Relaxed structures: NaPdTl2F6

In NaPdTl2F6, every Pd atom was replaced by Ni or Pt. Each began in the structure of NaPdTl2F6, and the atoms and the lattice relaxed within its symmetry.

NaPdTl2F6 (I4/mmm), relaxed in r2SCAN (VASP):
{"group": "I4/mmm", "cell": {"a": 5.936, "c": 8.83}, "sites": [["F", "4e", 0, 0, 0.2531], ["F", "8h", 0.2344, 0.2344, 0.5], ["Na", "2a", 0, 0, 0], ["Pd", "2b", 0, 0, 0.5], ["Tl", "4d", 0, 0.5, 0.25]]}

NaPdTl2F6 (I4/mmm), relaxed in PBEsol (GPAW):
{"group": "I4/mmm", "cell": {"a": 5.95, "c": 8.822}, "sites": [["F", "4e", 0, 0, 0.2546], ["F", "8h", 0.234, 0.234, 0.5], ["Na", "2a", 0, 0, 0], ["Pd", "2b", 0, 0, 0.5], ["Tl", "4d", 0, 0.5, 0.25]]}

NaPdTl2F6 (I4/mmm), relaxed in SOGGA (VASP):
{"group": "I4/mmm", "cell": {"a": 5.929, "c": 8.798}, "sites": [["F", "4e", 0, 0, 0.2548], ["F", "8h", 0.2335, 0.2335, 0.5], ["Na", "2a", 0, 0, 0], ["Pd", "2b", 0, 0, 0.5], ["Tl", "4d", 0, 0.5, 0.25]]}

NaNiTl2F6 (I4/mmm), spin-polarized, relaxed in PBEsol (GPAW):
{"group": "I4/mmm", "cell": {"a": 5.819, "c": 8.592}, "sites": [["F", "4e", 0, 0, 0.2656], ["F", "8h", 0.2219, 0.2219, 0.5], ["Na", "2a", 0, 0, 0], ["Ni", "2b", 0, 0, 0.5], ["Tl", "4d", 0, 0.5, 0.25]]}

NaNiTl2F6 (I4/mmm), spin-polarized, relaxed in SOGGA (VASP):
{"group": "I4/mmm", "cell": {"a": 5.808, "c": 8.562}, "sites": [["F", "4e", 0, 0, 0.2659], ["F", "8h", 0.222, 0.222, 0.5], ["Na", "2a", 0, 0, 0], ["Ni", "2b", 0, 0, 0.5], ["Tl", "4d", 0, 0.5, 0.25]]}

NaPtTl2F6 (I4/mmm), relaxed in PBEsol (GPAW):
{"group": "I4/mmm", "cell": {"a": 5.938, "c": 8.996}, "sites": [["F", "4e", 0, 0, 0.2498], ["F", "8h", 0.2348, 0.2348, 0.5], ["Na", "2a", 0, 0, 0], ["Pt", "2b", 0, 0, 0.5], ["Tl", "4d", 0, 0.5, 0.25]]}

NaPtTl2F6 (I4/mmm), relaxed in SOGGA (VASP):
{"group": "I4/mmm", "cell": {"a": 5.936, "c": 8.958}, "sites": [["F", "4e", 0, 0, 0.2501], ["F", "8h", 0.2355, 0.2355, 0.5], ["Na", "2a", 0, 0, 0], ["Pt", "2b", 0, 0, 0.5], ["Tl", "4d", 0, 0.5, 0.25]]}

NaNiTl2F6 (I4/mmm), held on the lattice of NaPdTl2F6, spin-polarized, relaxed in r2SCAN (VASP):
{"group": "I4/mmm", "cell": {"a": 5.935, "c": 8.833}, "sites": [["F", "4e", 0, 0, 0.2687], ["F", "8h", 0.2185, 0.2185, 0.5], ["Na", "2a", 0, 0, 0], ["Ni", "2b", 0, 0, 0.5], ["Tl", "4d", 0, 0.5, 0.25]]}

NaNiTl2F6 (I4/mmm), held on the lattice of NaPdTl2F6, spin-polarized, relaxed in PBEsol (GPAW):
{"group": "I4/mmm", "cell": {"a": 5.95, "c": 8.822}, "sites": [["F", "4e", 0, 0, 0.2684], ["F", "8h", 0.2179, 0.2179, 0.5], ["Na", "2a", 0, 0, 0], ["Ni", "2b", 0, 0, 0.5], ["Tl", "4d", 0, 0.5, 0.25]]}

NaNiTl2F6 (I4/mmm), held on the lattice of NaPdTl2F6, spin-polarized, relaxed in SOGGA (VASP):
{"group": "I4/mmm", "cell": {"a": 5.929, "c": 8.798}, "sites": [["F", "4e", 0, 0, 0.2686], ["F", "8h", 0.2183, 0.2183, 0.5], ["Na", "2a", 0, 0, 0], ["Ni", "2b", 0, 0, 0.5], ["Tl", "4d", 0, 0.5, 0.25]]}
